Relaxed surfaces of Si3N4 (P63/m)

Miller indices refer to the conventional cell with roughly a = 7.6 Å, c = 2.9 Å. A slab's termination, or an adsorbate's site, needn't be the most stable one. Unless it was free, the lattice is the bulk crystal's, which may come from another functional.

A (21-31) slab (48 N and 36 Si atoms), relaxed in r2SCAN:
84
Lattice="8.1418 0 0 -1.4783 9.4569 0 0 0 25.0369" pbc="T T F"
Si 1.037 3.354 7.12
N 1.567 4.878 7.118
N 2.031 2.037 7.524
N 4.992 2.323 7.534
N 1.342 8.241 7.456
N -0.356 2.613 7.747
Si 2.75 7.722 8.009
N 4.255 8.556 8.226
Si 3.556 2.297 8.327
N -1.131 9.291 8.254
Si 5.883 8.087 8.367
Si 0.692 1.471 8.521
Si 6.244 2.744 8.486
N 7.023 6.836 8.627
Si 0.156 8.138 8.621
Si 2.062 4.933 8.735
N 2.757 6.476 9.102
N 3.288 3.822 9.237
N 6.073 4.244 9.41
N 3.697 0.942 9.484
Si 5.265 0.266 9.616
Si 7.267 5.416 9.722
N 0.676 4.604 9.763
N 6.432 1.495 9.866
N 1.196 1.766 10.17
Si 4.574 4.239 10.286
N 0.506 8.458 10.328
Si 2.451 0.644 10.638
Si 3.18 6.865 10.725
Si 0.912 3.308 10.941
N 3.772 8.512 10.889
N 4.453 5.785 11.086
N -0.965 6.237 11.266
Si 6.306 2.167 11.478
N 4.779 2.992 11.475
Si 0.321 7.329 11.632
N 1.829 6.491 11.709
N 7.615 3.214 11.912
N 2.186 3.696 12.072
Si 5.725 6.184 12.179
N 2.923 0.973 12.285
Si 3.462 2.6 12.496
Si 4.238 8.805 12.541
N 6.256 0.975 12.752
Si 1.975 5.22 12.858
N 5.514 7.709 12.965
N 0.086 8.191 13.125
N 5.871 4.914 13.328
Si 7.38 4.075 13.404
N 2.921 8.412 13.562
Si 1.395 9.237 13.559
N 0.523 5.167 13.771
N 3.247 5.619 13.951
N 3.928 2.892 14.148
Si 6.789 8.097 14.096
Si 4.52 4.539 14.312
Si 6.728 1.303 14.399
N 7.195 2.946 14.708
Si 3.126 7.165 14.751
N 7.983 0.181 14.867
N 2.747 0.453 15.171
Si 0.433 5.988 15.315
N 7.025 6.801 15.274
Si 3.914 1.682 15.421
N 5.482 1.006 15.553
N 1.627 7.16 15.627
N 4.413 7.582 15.8
N 4.943 4.929 15.935
Si 5.638 6.472 16.302
Si 7.544 3.267 16.416
N 0.678 4.569 16.41
Si 0.345 0.476 16.516
Si 1.457 8.661 16.551
Si 1.817 3.318 16.67
Si 4.144 9.107 16.71
N 0.689 2.114 16.783
N 3.445 2.849 16.811
Si 4.95 3.683 17.028
N -0.085 8.792 17.29
N 2.708 9.082 17.503
N 5.67 9.368 17.513
N 6.359 3.163 17.581
N 6.134 6.527 17.918
Si 6.663 8.051 17.917

A (21-31) slab (48 N and 36 Si atoms), relaxed in r2SCAN:
84
Lattice="8.1418 0 0 -1.4783 9.4569 0 0 0 25.847" pbc="T T F"
N 2.624 6.635 7.549
N 3.42 3.966 7.552
Si 2.162 5.101 7.592
N 6.155 4.47 7.811
N 3.801 0.79 7.874
Si 3.388 2.398 8.173
N 0.786 4.448 8.296
Si 5.315 0.273 8.362
N 6.594 1.248 8.478
Si 4.736 4.499 8.607
N 1.795 1.967 8.672
Si -0.771 4.969 8.726
N 0.316 8.432 8.921
Si 2.452 0.417 9.117
Si 3.035 6.894 9.154
N 3.682 8.468 9.449
Si 1.031 3.209 9.521
N 4.602 2.927 9.646
N 4.37 5.842 9.604
Si 6.294 2.095 9.862
N -0.957 6.184 9.884
Si 0.295 7.363 10.156
N 7.564 3.29 10.282
N 1.788 6.465 10.283
N 2.165 3.688 10.726
Si 5.651 6.208 10.686
N 3.025 0.93 10.759
Si 3.457 2.577 11.032
Si 4.19 8.823 11.069
N 6.171 1.041 11.276
N 5.477 7.744 11.449
Si 1.979 5.241 11.46
N 0.094 8.169 11.711
N 5.822 4.877 11.799
Si 7.351 4.088 11.906
Si 1.388 9.252 12.05
N 2.904 8.429 12.137
N 0.495 5.139 12.34
Si 6.747 8.139 12.547
N 4.028 2.915 12.649
N 3.27 5.616 12.555
Si 6.691 1.31 12.916
Si 4.562 4.533 12.931
N 7.225 2.929 13.198
N 7.982 0.227 13.292
Si 3.028 7.161 13.3
N 2.616 0.704 13.507
N 6.87 6.872 13.71
Si 0.245 6.048 13.797
Si 3.902 1.755 13.941
N 5.431 0.967 14.048
N 1.539 7.131 14.136
Si 1.132 0.602 14.386
N 4.297 7.556 14.398
N 5.082 4.802 14.571
Si -0.346 3.266 14.815
Si 5.585 6.477 14.778
N 0.946 2.155 15.121
N 0.086 4.913 15.088
Si 4.123 9.092 15.161
N 3.689 2.553 15.565
N -0.156 8.835 15.564
Si 1.338 7.937 15.691
Si 4.958 3.749 15.985
N 2.589 9.116 15.963
N 6.883 0.001 16.243
N 6.651 2.917 16.201
Si 2.08 2.634 16.326
N 6.093 6.832 16.398
Si 0.659 5.427 16.729
Si 6.739 8.407 16.693
N 1.317 6.868 16.926
Si 3.882 0.874 17.121
Si 6.517 1.345 17.24
N 1.316 3.876 17.175
N 4.659 4.595 17.368
Si 5.937 5.571 17.485
N 2.325 1.395 17.551
Si -0.277 3.445 17.673
N 5.098 1.373 18.036
N -0.69 5.053 17.973
Si 0.949 0.742 18.255
N 7.833 1.878 18.295
N -0.991 8.665 18.297
